Relaxed crystal structures

NbCrAl (Amm2), relaxed in LDA:
{"group": "Amm2", "cell": {"a": 8.209, "b": 4.895, "c": 8.422}, "sites": [["Nb", "4c", 0.1811, 0, 0], ["Nb", "4c", 0.3077, 0, 0.3312], ["Cr", "2a", 0, 0, 0.4987], ["Cr", "2b", 0.5, 0, 0.8331], ["Cr", "4d", 0, 0.2367, 0.2613], ["Al", "4c", 0.2444, 0, 0.6737], ["Al", "4e", 0.5, 0.2455, 0.078]]}

NdCr2Si2C (P4/mmm), relaxed in r2SCAN:
{"group": "P4/mmm", "cell": {"a": 3.986, "c": 5.484}, "sites": [["Nd", "1a", 0, 0, 0], ["Cr", "2e", 0, 0.5, 0.5], ["Si", "2h", 0.5, 0.5, 0.2248], ["C", "1b", 0, 0, 0.5]]}
